Relaxed structures from a DFT study of an adlayer of CoCp on Al/Co-terminated CoAl(110)

They can include metastable forms and reference structures, such as a clean host or a free molecule. Learned potentials proposed many of the starting structures, and made any amorphous part.

A slab (Al56C35Co63H35, net moment 1 μB), relaxed in rev-vdW-DF2 with the first 56 atoms held:
189
Lattice="13.9062 0 0 -4.6354 11.472 0 0 0 25" pbc="T T F"
Al 0 0 6
Al 6.953 0 6
Co 4.635 0.819 6
Co 11.589 0.819 6
Al 2.318 1.639 6
Al 9.271 1.639 6
Co 0 2.458 6
Co 6.953 2.458 6
Al 4.635 3.278 6
Al 11.589 3.278 6
Co 2.318 4.097 6
Co 9.271 4.097 6
Al 0 4.917 6
Al 6.953 4.917 6
Co -2.318 5.736 6
Co 4.635 5.736 6
Al 2.318 6.555 6
Al 9.271 6.555 6
Co 0 7.375 6
Co 6.953 7.375 6
Al -2.318 8.194 6
Al 4.635 8.194 6
Co 2.318 9.014 6
Co 9.271 9.014 6
Al 0 9.833 6
Al 6.953 9.833 6
Co -2.318 10.653 6
Co 4.635 10.653 6
Al 3.477 0 8.007
Al 10.43 0 8.007
Co 1.159 0.819 8.007
Co 8.112 0.819 8.007
Al 5.794 1.639 8.007
Al 12.747 1.639 8.007
Co 3.477 2.458 8.007
Co 10.43 2.458 8.007
Al 1.159 3.278 8.007
Al 8.112 3.278 8.007
Co -1.159 4.097 8.007
Co 5.794 4.097 8.007
Al 3.477 4.917 8.007
Al 10.43 4.917 8.007
Co 1.159 5.736 8.007
Co 8.112 5.736 8.007
Al -1.159 6.555 8.007
Al 5.794 6.555 8.007
Co 3.477 7.375 8.007
Co 10.43 7.375 8.007
Al 1.159 8.194 8.007
Al 8.112 8.194 8.007
Co -1.159 9.014 8.007
Co 5.794 9.014 8.007
Al -3.477 9.833 8.007
Al 3.477 9.833 8.007
Co 1.159 10.653 8.007
Co 8.112 10.653 8.007
Al 0.013 0.009 10.028
Al 6.957 0.007 10.022
Co 4.633 0.832 10.008
Co 11.615 0.826 9.982
Al 2.313 1.632 10.036
Al 9.272 1.638 10.017
Co 0.012 2.446 10.03
Co 6.942 2.466 10.013
Al 11.609 3.284 9.996
Co 2.312 4.072 9.998
Co 9.268 4.125 9.999
Al -0.004 4.902 10.012
Al 6.948 4.915 10.042
Co -2.318 5.738 9.968
Co 4.635 5.709 9.996
Al 2.303 6.542 9.979
Al 9.272 6.566 10.021
Co -0.022 7.391 9.996
Co 6.959 7.37 9.995
Al -2.317 8.207 10.045
Al 4.631 8.196 10.006
Co 2.318 9.005 9.979
Co 9.278 9.017 10.003
Al -0.012 9.839 10.024
Al 6.957 9.838 10.011
Co -2.313 10.655 10.029
Co 4.619 10.653 10.003
Al 4.632 3.268 10.058
Co 10.509 2.453 11.895
Co 1.17 5.734 11.905
Co 1.181 10.634 11.904
Al 10.456 0.007 11.95
Co 3.41 2.437 12.013
Al 8.207 3.276 11.977
Co -1.163 4.084 12.001
Al 3.443 4.901 12.019
Al 10.398 4.923 12.048
Co 8.058 5.817 12.046
Al -1.135 6.587 12.013
Al 5.677 6.559 11.981
Co 3.435 7.341 11.962
Co 10.439 7.343 11.96
Al 1.159 8.194 12.014
Al 8.131 8.265 12.04
Co 5.779 9.005 11.996
Co 8.137 10.704 11.977
Al 3.529 0.04 12.114
Co 1.174 0.809 12.1
Co 8.129 0.787 12.065
Al 5.776 1.61 12.097
Co 5.835 4.064 12.127
Co -1.178 9.067 12.118
Al -3.537 9.821 12.082
Al 3.479 9.777 12.072
Al 12.789 1.645 12.185
Al 1.135 3.272 12.177
H 5.461 4.784 13.586
H 8.554 5.254 13.561
H -0.907 8.272 13.593
H 8.554 0.063 13.733
Co -1.945 5.286 13.798
Co 6.791 7.437 13.77
Co 7.079 2.675 13.931
Co 4.516 8.221 13.897
Co -2.424 10.728 13.925
C 7.524 5.597 14.025
H 6.611 10.322 14.117
Co -0.021 0.176 14.155
Co 2.009 1.67 14.185
H 4.607 2.945 14.203
C 6.47 4.537 14.227
C 8.109 0.931 14.283
C -1.387 9.089 14.27
H 9.826 2.37 14.411
H 10.516 8.13 14.547
H 2.458 4.541 14.627
H 2.374 9.943 14.568
C 7.371 10.817 14.715
H 11.388 1.501 14.777
C 8.861 2.05 14.788
C 3.729 2.705 14.789
H -0.811 2.993 14.835
H 1.931 7.302 14.822
H 6.074 0.164 14.87
H 0.659 5.254 14.867
C 6.864 0.888 15.022
C 2.603 3.547 15.046
C -2.624 8.785 14.96
C 3.07 9.229 14.991
H 0.477 10.042 15.047
C 12.063 0.72 15.103
C -1.171 3.97 15.131
C 2.834 7.829 15.117
C -0.382 5.164 15.155
C -0.543 9.734 15.242
C 7.697 6.317 15.261
H 8.657 9.08 15.257
C 8.432 10.136 15.373
H 8.616 6.835 15.545
C 4.367 9.523 15.52
H 4.255 0.688 15.613
C 3.571 1.522 15.567
C 11.415 4.321 15.572
C 6.008 4.781 15.62
C -1.205 6.237 15.586
H 4.821 10.507 15.604
H 10.583 3.645 15.724
C 3.996 7.249 15.688
H -0.871 7.255 15.738
C 8.077 2.688 15.775
C 11.399 5.719 15.838
C 6.859 1.944 15.949
H 4.136 6.195 15.894
C 4.949 8.295 15.942
C 13.134 0.87 16.023
C 1.756 2.881 15.965
H 5.192 4.237 16.091
C 6.762 5.75 16.216
H 10.546 6.286 16.197
C 9.12 11.077 16.188
C 2.349 1.624 16.282
H 8.329 3.607 16.3
C -2.459 9.134 16.324
H 0.84 3.285 16.377
H 5.913 8.191 16.427
H -0.51 1.78 16.548
C -1.195 9.728 16.491
H 6.063 2.179 16.65
H -3.947 10.861 16.833
H 1.968 0.891 16.983
H -3.176 8.936 17.12
H 6.667 6.067 17.256
H -0.787 10.116 17.424

A slab (Al56C35Co63H35, net moment 9.9 μB), relaxed in rev-vdW-DF2 with the first 56 atoms held:
189
Lattice="13.9062 0 0 -4.6354 11.472 0 0 0 25" pbc="T T F"
Al 0 0 6
Al 6.953 0 6
Co 4.635 0.819 6
Co 11.589 0.819 6
Al 2.318 1.639 6
Al 9.271 1.639 6
Co 0 2.458 6
Co 6.953 2.458 6
Al 4.635 3.278 6
Al 11.589 3.278 6
Co 2.318 4.097 6
Co 9.271 4.097 6
Al 0 4.917 6
Al 6.953 4.917 6
Co -2.318 5.736 6
Co 4.635 5.736 6
Al 2.318 6.555 6
Al 9.271 6.555 6
Co 0 7.375 6
Co 6.953 7.375 6
Al -2.318 8.194 6
Al 4.635 8.194 6
Co 2.318 9.014 6
Co 9.271 9.014 6
Al 0 9.833 6
Al 6.953 9.833 6
Co -2.318 10.653 6
Co 4.635 10.653 6
Al 3.477 0 8.007
Al 10.43 0 8.007
Co 1.159 0.819 8.007
Co 8.112 0.819 8.007
Al 5.794 1.639 8.007
Al 12.747 1.639 8.007
Co 3.477 2.458 8.007
Co 10.43 2.458 8.007
Al 1.159 3.278 8.007
Al 8.112 3.278 8.007
Co -1.159 4.097 8.007
Co 5.794 4.097 8.007
Al 3.477 4.917 8.007
Al 10.43 4.917 8.007
Co 1.159 5.736 8.007
Co 8.112 5.736 8.007
Al -1.159 6.555 8.007
Al 5.794 6.555 8.007
Co 3.477 7.375 8.007
Co 10.43 7.375 8.007
Al 1.159 8.194 8.007
Al 8.112 8.194 8.007
Co -1.159 9.014 8.007
Co 5.794 9.014 8.007
Al -3.477 9.833 8.007
Al 3.477 9.833 8.007
Co 1.159 10.653 8.007
Co 8.112 10.653 8.007
Al 6.95 -0.001 10.036
Al 13.895 0.001 10.024
Co 4.639 0.831 10.019
Co 11.589 0.823 10.002
Al 2.315 1.639 10.039
Al 9.268 1.634 10.049
Co 6.956 2.445 10.021
Co 0 2.459 10.001
Al 4.638 3.278 10.027
Al 11.599 3.283 10.046
Co 2.32 4.101 9.998
Co 9.279 4.083 10.015
Al 0.009 4.921 10.009
Al 6.964 4.903 10.001
Co -2.299 5.739 9.971
Co 4.631 5.732 10.008
Al 2.315 6.558 10.024
Al 9.28 6.564 9.953
Co 0.003 7.365 9.995
Co 6.951 7.381 10.005
Al -2.321 8.202 9.988
Al 4.636 8.189 10.024
Co 2.319 9.008 10.015
Co 9.253 9.042 10.003
Al -0.002 9.835 9.979
Co 4.63 10.632 10.012
Co -2.339 10.657 9.98
Al 6.944 9.834 10.054
Co 8.171 5.769 11.944
Co 10.387 7.37 11.86
Co -1.159 9.052 11.876
Al 10.443 0.004 12.001
Co 1.105 0.754 11.993
Co 3.535 2.446 12.019
Al 1.16 3.232 12.04
Co 5.852 4.123 12.007
Co -1.086 4.179 11.986
Al 10.474 4.952 12.007
Co 1.133 5.735 12
Al 5.866 6.489 12.015
Co 3.533 7.391 12.029
Co 1.106 10.623 12.019
Al -1.196 11.468 12.019
Co 8.094 0.771 12.059
Al 5.835 1.636 12.13
Al 12.789 1.686 12.076
Co 10.419 2.501 12.051
Al 8.096 3.256 12.111
Al 3.449 4.929 12.062
Al -1.193 6.608 12.086
Al 1.137 8.159 12.073
Al 8.1 8.233 12.06
Co 5.71 8.993 12.108
Al -3.484 9.806 12.129
Al 3.383 9.844 12.094
Co 8.126 10.697 12.06
H 3.941 2.253 13.625
H 9.975 2.981 13.67
H 3.844 7.073 13.718
C 4.274 8.167 13.729
Co 7.219 4.913 13.821
Co 1.825 4.54 13.947
Co 6.657 0.034 13.982
Co 11.839 0.554 13.985
C 5.72 8.322 13.989
Co 4.596 10.814 13.965
C 3.217 3.001 14.127
Co -0.063 5.823 14.108
Co 9.319 10.86 14.146
C 10.647 2.251 14.228
H 6.317 7.416 14.167
H -1.052 8.473 14.221
H 10.417 8.26 14.312
H -1.311 3.358 14.391
H 1.359 1.787 14.48
H 3.845 0.569 14.591
H 4.646 4.678 14.569
H 11.085 6.46 14.616
H -1.8 10.339 14.559
C 11.943 2.557 14.747
C 3.598 9.108 14.658
C 1.978 2.638 14.766
C 3.704 4.183 14.799
C -0.889 7.579 14.824
H 2.526 9.068 14.809
H 9.945 4.747 14.869
C -3.666 9.158 14.899
H 9.023 0.886 15.01
C 10.108 1.148 15.008
C -1.825 6.526 15.042
C 5.823 9.395 14.993
C -2.767 10.262 15.039
C 4.796 0.402 15.083
H 5.739 2.436 15.052
H 8.668 7.089 15.085
C 8.915 4.884 15.184
C 8.24 6.126 15.323
C 5.778 1.398 15.36
H 6.767 9.735 15.397
H 8.242 2.793 15.533
C 8.015 3.849 15.549
C 0.309 7.252 15.536
H 1.221 7.839 15.585
C 4.557 9.646 15.575
C 9.096 9.425 15.697
H -0.004 9.736 15.713
C 0.559 10.661 15.707
C 12.212 1.667 15.82
C 1.724 3.563 15.811
C 2.787 4.52 15.827
C 6.926 5.862 15.808
C 6.789 4.455 15.943
C -1.226 5.571 15.908
H 8.261 8.759 15.869
C -3.358 11.203 15.92
C 11.083 0.826 16.005
C 6.795 0.773 16.136
H 6.168 6.598 16.067
C 0.075 6.033 16.233
H 1.73 0.657 16.261
H 5.917 3.946 16.342
H -1.696 4.661 16.274
C 9.286 10.687 16.318
H 13.119 1.675 16.415
C 1.773 10.897 16.37
H 0.868 3.525 16.479
H 2.89 5.371 16.498
H 4.362 10.179 16.504
H 7.657 1.258 16.586
H 10.982 0.053 16.763
H 0.757 5.572 16.935
H 2.321 10.166 16.957
H 8.609 11.135 17.036

A slab (Al56C40Co64H40, net moment 16.5 μB), relaxed in rev-vdW-DF2 with the first 56 atoms held:
200
Lattice="13.9062 0 0 -4.6354 11.472 0 0 0 25" pbc="T T F"
Al 0 0 6
Al 6.953 0 6
Co 4.635 0.819 6
Co 11.589 0.819 6
Al 2.318 1.639 6
Al 9.271 1.639 6
Co 0 2.458 6
Co 6.953 2.458 6
Al 4.635 3.278 6
Al 11.589 3.278 6
Co 2.318 4.097 6
Co 9.271 4.097 6
Al 0 4.917 6
Al 6.953 4.917 6
Co -2.318 5.736 6
Co 4.635 5.736 6
Al 2.318 6.555 6
Al 9.271 6.555 6
Co 0 7.375 6
Co 6.953 7.375 6
Al -2.318 8.194 6
Al 4.635 8.194 6
Co 2.318 9.014 6
Co 9.271 9.014 6
Al 0 9.833 6
Al 6.953 9.833 6
Co -2.318 10.653 6
Co 4.635 10.653 6
Al 3.477 0 8.007
Al 10.43 0 8.007
Co 1.159 0.819 8.007
Co 8.112 0.819 8.007
Al 5.794 1.639 8.007
Al 12.747 1.639 8.007
Co 3.477 2.458 8.007
Co 10.43 2.458 8.007
Al 1.159 3.278 8.007
Al 8.112 3.278 8.007
Co -1.159 4.097 8.007
Co 5.794 4.097 8.007
Al 3.477 4.917 8.007
Al 10.43 4.917 8.007
Co 1.159 5.736 8.007
Co 8.112 5.736 8.007
Al -1.159 6.555 8.007
Al 5.794 6.555 8.007
Co 3.477 7.375 8.007
Co 10.43 7.375 8.007
Al 1.159 8.194 8.007
Al 8.112 8.194 8.007
Co -1.159 9.014 8.007
Co 5.794 9.014 8.007
Al -3.477 9.833 8.007
Al 3.477 9.833 8.007
Co 1.159 10.653 8.007
Co 8.112 10.653 8.007
Al 6.948 0.01 10.005
Al 13.892 0.013 10.012
Co 4.64 0.844 10.029
Co 11.588 0.831 10.006
Al 9.272 1.642 10.047
Al 2.327 1.654 10.019
Co 6.955 2.449 10.033
Co 0.002 2.462 10.024
Al 4.636 3.27 10.019
Co 2.318 4.106 10.015
Co 9.295 4.073 10.029
Al 0.003 4.916 10.014
Al 6.986 4.908 9.971
Co -2.308 5.749 10.011
Co 4.646 5.733 9.993
Al 2.323 6.562 10.004
Al 9.285 6.555 10.021
Co -0.013 7.389 10.005
Co 6.956 7.371 9.998
Al -2.325 8.205 10.024
Al 4.641 8.184 10.012
Co 2.317 9.011 9.994
Co 9.243 9.017 9.979
Al -0.022 9.832 10.011
Al 6.928 9.815 10.009
Co 4.622 10.63 9.984
Co -2.325 10.659 9.982
Al 11.597 3.274 10.071
Co 5.867 4.122 11.95
Co 8.106 5.682 11.949
Al 5.751 11.435 11.935
Al 3.511 0.025 12.014
Co 1.182 0.803 11.977
Co 8.068 0.767 12.023
Al 3.541 4.934 12.022
Al 10.462 4.924 12.031
Co 1.158 5.74 11.994
Al -1.114 6.546 12.048
Al 5.868 6.493 12.022
Co 3.523 7.381 12.012
Co 10.443 7.406 12.032
Al 1.164 8.192 12.019
Al 8.108 8.165 12.04
Al -3.611 9.805 11.97
Al 3.427 9.818 12.036
Co 8.042 10.647 11.989
Co 1.16 10.656 11.958
Al 12.816 1.701 12.126
Co 3.457 2.49 12.074
Al 1.173 3.297 12.095
Al 8.087 3.253 12.116
Co -1.081 4.161 12.076
Co -1.21 9.034 12.067
Co 5.73 8.96 12.096
Al 5.797 1.648 12.229
Co 10.426 2.425 12.163
H 9.621 2.719 13.63
H 3.668 7.103 13.643
C -1.888 7.82 13.644
C 4.165 8.194 13.724
Co -2.551 10.722 13.746
Co 9.208 11.39 13.82
Co 11.566 0.627 13.865
Co 4.972 3.451 13.929
Co 2.302 11.189 13.876
C 2.713 3.014 13.962
Co 6.998 4.805 13.99
Co 0.07 5.062 13.978
H -1.401 6.882 13.997
C 10.584 7.885 14.003
C 5.624 8.197 13.952
Co 4.754 10.734 13.988
H 1.602 2.915 14.074
H 2.8 5.277 14.094
H 6.094 7.208 14.114
C -1.237 9.031 14.246
C 10.362 2.181 14.355
C 3.245 4.33 14.41
H -0.162 9.107 14.392
H 10.16 7 14.481
H 9.773 5.133 14.62
C 3.588 9.099 14.737
H 8.752 0.675 14.776
H 3.365 1.013 14.761
C 3.486 2.094 14.804
C -3.458 9.116 14.828
H 0.12 11.237 14.81
H 8.171 7.302 14.943
H 2.527 9.113 14.999
C 5.869 9.2 14.997
C 9.825 1.008 15.064
H 11.452 3.938 15.095
C 8.787 5.141 15.072
H 0.832 1.892 15.24
C 7.947 6.284 15.249
C -2.157 9.564 15.224
C 10.956 3.014 15.348
H 6.564 1.711 15.357
H 9.558 9.303 15.433
H 6.858 9.415 15.393
H 12.279 1.234 15.542
C 0.926 11.169 15.54
C 13.056 0.452 15.648
C 8.129 4.017 15.643
C 4.039 4.185 15.58
C 4.636 9.549 15.608
C 0.518 0.97 15.717
H 8.494 3.001 15.707
H -0.155 7.62 15.654
C 4.183 2.789 15.814
H 2.219 6.438 15.837
C 0.003 6.557 15.767
C 6.49 0.748 15.865
C -1.012 5.572 15.893
H -2.082 5.769 15.918
C 1.26 5.925 15.871
C 6.781 5.865 15.935
C -0.36 4.321 16.096
C 1.03 4.543 16.1
H -1.886 10.105 16.129
C 6.894 4.465 16.17
H 4.391 4.997 16.207
H 5.96 6.512 16.238
H -0.816 3.357 16.28
H 1.768 3.777 16.299
C 10.104 1.218 16.459
H 4.474 10.079 16.545
H 4.747 2.311 16.613
C 10.778 2.434 16.614
C 0.969 10.223 16.612
H 6.219 3.849 16.748
H 0.382 9.312 16.695
C 1.148 0.389 16.83
C 8.304 11 16.758
H 7.405 10.453 17.033
C 7.06 0.435 17.12
H 2.158 0.616 17.176
H 9.858 0.531 17.264
C -4.395 10.968 17.45
H 11.155 2.831 17.557
C 1.879 10.685 17.572
H 7.773 1.056 17.658
H -4.18 10.354 18.324
H 2.127 10.182 18.506

A slab (Al56C40Co64H40, net moment 18.2 μB), relaxed in rev-vdW-DF2 with the first 56 atoms held:
200
Lattice="13.9062 0 0 -4.6354 11.472 0 0 0 25" pbc="T T F"
Al 0 0 6
Al 6.953 0 6
Co 4.635 0.819 6
Co 11.589 0.819 6
Al 2.318 1.639 6
Al 9.271 1.639 6
Co 0 2.458 6
Co 6.953 2.458 6
Al 4.635 3.278 6
Al 11.589 3.278 6
Co 2.318 4.097 6
Co 9.271 4.097 6
Al 0 4.917 6
Al 6.953 4.917 6
Co -2.318 5.736 6
Co 4.635 5.736 6
Al 2.318 6.555 6
Al 9.271 6.555 6
Co 0 7.375 6
Co 6.953 7.375 6
Al -2.318 8.194 6
Al 4.635 8.194 6
Co 2.318 9.014 6
Co 9.271 9.014 6
Al 0 9.833 6
Al 6.953 9.833 6
Co -2.318 10.653 6
Co 4.635 10.653 6
Al 3.477 0 8.007
Al 10.43 0 8.007
Co 1.159 0.819 8.007
Co 8.112 0.819 8.007
Al 5.794 1.639 8.007
Al 12.747 1.639 8.007
Co 3.477 2.458 8.007
Co 10.43 2.458 8.007
Al 1.159 3.278 8.007
Al 8.112 3.278 8.007
Co -1.159 4.097 8.007
Co 5.794 4.097 8.007
Al 3.477 4.917 8.007
Al 10.43 4.917 8.007
Co 1.159 5.736 8.007
Co 8.112 5.736 8.007
Al -1.159 6.555 8.007
Al 5.794 6.555 8.007
Co 3.477 7.375 8.007
Co 10.43 7.375 8.007
Al 1.159 8.194 8.007
Al 8.112 8.194 8.007
Co -1.159 9.014 8.007
Co 5.794 9.014 8.007
Al -3.477 9.833 8.007
Al 3.477 9.833 8.007
Co 1.159 10.653 8.007
Co 8.112 10.653 8.007
Al 6.945 0.017 10.01
Al 13.898 -0.001 10.022
Co 4.636 0.82 10.036
Co 11.597 0.809 9.977
Al 2.337 1.642 10.004
Al 9.264 1.64 10.028
Co 0 2.447 10.009
Co 6.95 2.45 10.035
Al 4.647 3.271 10.016
Al 11.585 3.268 10.013
Co 2.335 4.105 10.001
Co 9.274 4.083 10.009
Al 0.017 4.912 9.977
Al 6.97 4.904 9.994
Co -2.312 5.748 9.985
Co 4.642 5.738 10.015
Al 2.341 6.569 10.006
Al 9.278 6.556 10.038
Co 0.002 7.399 9.997
Co 6.948 7.371 10.013
Al -2.329 8.211 10.04
Al 4.643 8.193 10.034
Co 2.315 9.027 9.981
Co 9.26 9.019 10.008
Al -0.031 9.84 10.03
Al 6.928 9.811 10.024
Co 4.628 10.642 9.981
Co -2.324 10.657 10.023
Al 10.416 0.009 11.946
Co 1.189 0.826 11.999
Co 8.067 0.785 12.026
Co 3.524 2.482 11.974
Co 10.43 2.469 11.986
Al 1.182 3.277 12.034
Co 5.839 4.095 12.002
Co -1.119 4.158 11.966
Al 10.442 4.913 11.993
Co 1.17 5.728 11.95
Co 8.079 5.679 11.987
Al -1.096 6.543 11.955
Al 5.83 6.483 12.046
Co 3.506 7.397 12.021
Al 1.198 8.207 12.023
Al 8.125 8.17 12.021
Al 3.423 9.807 12.015
Co 1.156 10.679 11.966
Co 8.046 10.653 12.007
Al 12.778 1.72 12.094
Al 8.096 3.242 12.127
Al 3.49 4.933 12.112
Co 10.449 7.394 12.063
Co -1.227 9.022 12.096
Co 5.767 8.959 12.141
Al -3.567 9.83 12.079
Al 3.483 0.017 12.163
Al 5.798 1.663 12.29
C 4.979 7.624 13.708
C -1.549 7.73 13.671
Co 13.857 0.095 13.752
Co 0.112 4.861 13.78
Co 11.551 0.797 13.911
Co 4.624 3.625 13.923
H -0.832 6.896 13.898
Co 4.654 10.709 13.867
Co 2.33 11.136 13.896
C 3.533 7.83 13.991
Co -2.512 10.595 14.034
H 9.511 2.762 14.147
Co 6.991 4.709 14.057
H 5.371 6.637 14.058
H 1.883 2.562 14.244
C -2.903 7.399 14.164
H 10.696 6.361 14.279
H 2.965 7.013 14.449
C 5.709 8.763 14.36
C -1.142 8.975 14.363
H 8.541 7.114 14.463
H -0.093 9.236 14.474
H 9.816 4.725 14.587
H 6.777 8.72 14.576
C 10.233 2.157 14.687
C 2.753 3.012 14.711
H 2.313 5.218 14.7
H 12.05 3.459 14.833
C 3.47 9.077 14.815
C 2.97 4.395 14.983
C 8.865 4.97 15.05
C 8.19 6.236 14.991
H 0.115 11.19 14.956
H 0.645 1.042 15.119
C 11.542 2.536 15.101
C 9.953 0.85 15.225
C -3.17 8.279 15.236
H 8.922 0.445 15.319
H 3.905 1.203 15.296
C 3.8 2.276 15.321
C 4.788 9.382 15.282
H 6.688 1.596 15.361
C -2.1 9.193 15.426
H 2.594 9.273 15.44
H 8.559 10.032 15.429
H -1.415 5.545 15.547
C 1.037 0.055 15.556
H 0.411 7.554 15.575
C -0.338 5.414 15.731
C 0.939 11.123 15.664
C 4.135 4.504 15.782
C 7.063 6.155 15.847
C 6.619 0.623 15.854
C 12.068 1.485 15.904
C 8.142 4.121 15.928
H 9.907 8.161 15.927
C 11.102 0.452 15.983
C 4.641 3.182 16.004
C 0.512 6.567 16.013
H 6.356 6.953 16.056
C 9.262 10.579 16.061
H 8.407 3.107 16.209
H 4.517 5.436 16.184
H 5.017 9.816 16.256
H 13.02 1.482 16.422
C 7.046 4.865 16.423
H -1.906 9.721 16.359
H 6.592 11.008 16.549
H 5.493 2.878 16.598
C 0.134 4.363 16.612
H -0.32 3.386 16.733
C 1.009 10.199 16.74
C 1.727 0.476 16.798
H 2.482 1.251 16.854
H 0.359 9.341 16.897
C 7.311 0.258 17.046
C 1.446 6.204 16.968
H 6.342 4.529 17.174
C 1.214 4.842 17.337
H 2.235 6.848 17.359
C 9.393 10.429 17.412
H 8.158 0.791 17.479
C 2.072 10.58 17.581
C -3.444 11.286 17.869
H 8.816 9.747 18.038
H 1.796 4.272 18.061
H 2.383 10.058 18.485
H -3.126 11.398 18.904

A slab (Al56C40Co64H40, net moment 17.2 μB), relaxed in rev-vdW-DF2 with the first 56 atoms held:
200
Lattice="13.9062 0 0 -4.6354 11.472 0 0 0 25" pbc="T T F"
Al 0 0 6
Al 6.953 0 6
Co 4.635 0.819 6
Co 11.589 0.819 6
Al 2.318 1.639 6
Al 9.271 1.639 6
Co 0 2.458 6
Co 6.953 2.458 6
Al 4.635 3.278 6
Al 11.589 3.278 6
Co 2.318 4.097 6
Co 9.271 4.097 6
Al 0 4.917 6
Al 6.953 4.917 6
Co -2.318 5.736 6
Co 4.635 5.736 6
Al 2.318 6.555 6
Al 9.271 6.555 6
Co 0 7.375 6
Co 6.953 7.375 6
Al -2.318 8.194 6
Al 4.635 8.194 6
Co 2.318 9.014 6
Co 9.271 9.014 6
Al 0 9.833 6
Al 6.953 9.833 6
Co -2.318 10.653 6
Co 4.635 10.653 6
Al 3.477 0 8.007
Al 10.43 0 8.007
Co 1.159 0.819 8.007
Co 8.112 0.819 8.007
Al 5.794 1.639 8.007
Al 12.747 1.639 8.007
Co 3.477 2.458 8.007
Co 10.43 2.458 8.007
Al 1.159 3.278 8.007
Al 8.112 3.278 8.007
Co -1.159 4.097 8.007
Co 5.794 4.097 8.007
Al 3.477 4.917 8.007
Al 10.43 4.917 8.007
Co 1.159 5.736 8.007
Co 8.112 5.736 8.007
Al -1.159 6.555 8.007
Al 5.794 6.555 8.007
Co 3.477 7.375 8.007
Co 10.43 7.375 8.007
Al 1.159 8.194 8.007
Al 8.112 8.194 8.007
Co -1.159 9.014 8.007
Co 5.794 9.014 8.007
Al -3.477 9.833 8.007
Al 3.477 9.833 8.007
Co 1.159 10.653 8.007
Co 8.112 10.653 8.007
Co 4.63 10.646 9.947
Al 6.94 0.022 10.014
Co 4.633 0.818 10.039
Co 11.602 0.818 9.964
Al 2.335 1.637 10.004
Al 9.254 1.648 10.026
Co -0.002 2.445 10.013
Co 6.942 2.459 10.028
Al 4.645 3.271 10.017
Al 11.581 3.272 10.014
Co 2.331 4.099 9.999
Co 9.27 4.09 10.011
Al 0.013 4.911 9.979
Al 6.964 4.911 9.998
Co 4.647 5.738 10.015
Co -2.314 5.751 9.987
Al 2.338 6.559 9.998
Al 9.272 6.561 10.043
Co 0.003 7.403 10.005
Co 6.944 7.371 10.024
Al -2.327 8.212 10.046
Al 4.646 8.191 10.026
Co 2.308 9.017 9.975
Co 9.255 9.018 10.015
Al 6.927 9.809 10.019
Co -2.321 10.653 10.029
Al 9.262 11.468 10.025
Al -0.022 9.846 10.054
Al 10.422 0.035 11.885
Co 1.168 5.721 11.947
Al 3.455 9.828 11.927
Co 1.187 0.82 12.002
Co 8.066 0.801 11.993
Co 3.519 2.467 11.971
Co 10.42 2.484 11.991
Al 1.177 3.273 12.039
Co 5.834 4.112 12.006
Co -1.128 4.156 11.969
Al 10.434 4.925 11.997
Co 8.06 5.689 11.991
Al -1.095 6.543 11.963
Co 3.487 7.364 11.998
Al 1.214 8.22 12.042
Co 8.033 10.648 12.011
Co 1.194 10.687 12.019
Al 12.765 1.719 12.106
Al 8.083 3.247 12.131
Al 3.492 4.91 12.095
Al 5.802 6.513 12.104
Co 10.443 7.398 12.068
Al 8.098 8.18 12.052
Co -1.219 9.015 12.119
Co 5.732 8.992 12.111
Al -3.572 9.826 12.079
Al 3.489 0.004 12.177
Al 5.804 1.66 12.279
Co 13.847 0.088 13.748
C -1.52 7.723 13.694
Co 0.095 4.828 13.783
C 4.708 7.644 13.757
Co 4.714 10.761 13.785
Co 11.521 0.75 13.912
Co 4.633 3.601 13.923
H -0.813 6.88 13.92
C 3.238 7.6 13.971
Co 2.395 10.617 14.018
H 9.61 2.854 14.101
Co 6.956 4.769 14.058
H 5.223 6.732 14.141
Co -2.548 10.572 14.056
H 1.961 2.365 14.222
C -2.891 7.41 14.154
H 10.714 6.373 14.3
H 2.79 6.668 14.316
C -1.113 8.962 14.391
H 8.518 7.178 14.46
C 5.199 8.891 14.456
H -0.064 9.216 14.509
H 9.789 4.784 14.6
C 10.25 2.173 14.658
C 2.804 2.857 14.695
H 2.217 5.022 14.75
C 2.867 8.742 14.838
H 6.218 8.919 14.849
H 12.138 3.323 14.956
C 2.933 4.242 15.007
C 8.833 5.032 15.049
C 8.161 6.298 14.98
H 0.317 11.083 14.966
H 8.778 0.541 15.136
C 9.843 0.872 15.13
H 0.508 1 15.171
H 6.83 1.527 15.235
C 11.551 2.435 15.166
C -3.17 8.309 15.214
C 4.082 9.418 15.23
H 4.064 1.108 15.252
C 3.898 2.174 15.29
C -2.083 9.195 15.438
C 0.96 0.02 15.577
H -1.491 5.331 15.557
H 2.075 8.581 15.566
H 8.487 9.995 15.561
C 1.134 11.063 15.692
C 4.095 4.41 15.799
C -0.411 5.25 15.755
C 7.017 6.22 15.815
H 0.149 7.441 15.808
C 6.707 0.666 15.892
C 8.094 4.183 15.911
H 9.889 8.21 15.884
C 10.904 0.363 15.951
C 11.942 1.327 15.971
C 4.684 3.117 15.989
H 6.31 7.02 16.016
C 0.352 6.429 16.14
C 9.23 10.535 16.15
H 8.353 3.166 16.191
H 4.42 5.358 16.215
H 4.161 9.947 16.185
C 6.987 4.927 16.386
H -1.897 9.724 16.373
C 0.135 4.16 16.544
H 6.27 10.892 16.492
H 12.85 1.244 16.558
H 5.558 2.851 16.57
H -0.221 3.136 16.562
C 1.709 0.472 16.774
H 2.461 1.252 16.774
C 1.112 10.289 16.904
H 6.272 4.592 17.127
C 1.317 6.052 17.061
H 0.488 9.417 17.096
C 7.28 0.498 17.162
C 1.182 4.652 17.31
H 2.055 6.713 17.517
C 9.436 10.406 17.492
H 8.049 1.128 17.609
C 2.044 10.832 17.78
C -3.39 11.286 17.88
H 1.809 4.061 17.977
H 8.896 9.735 18.161
H 2.285 10.452 18.772
H -3.015 11.414 18.895
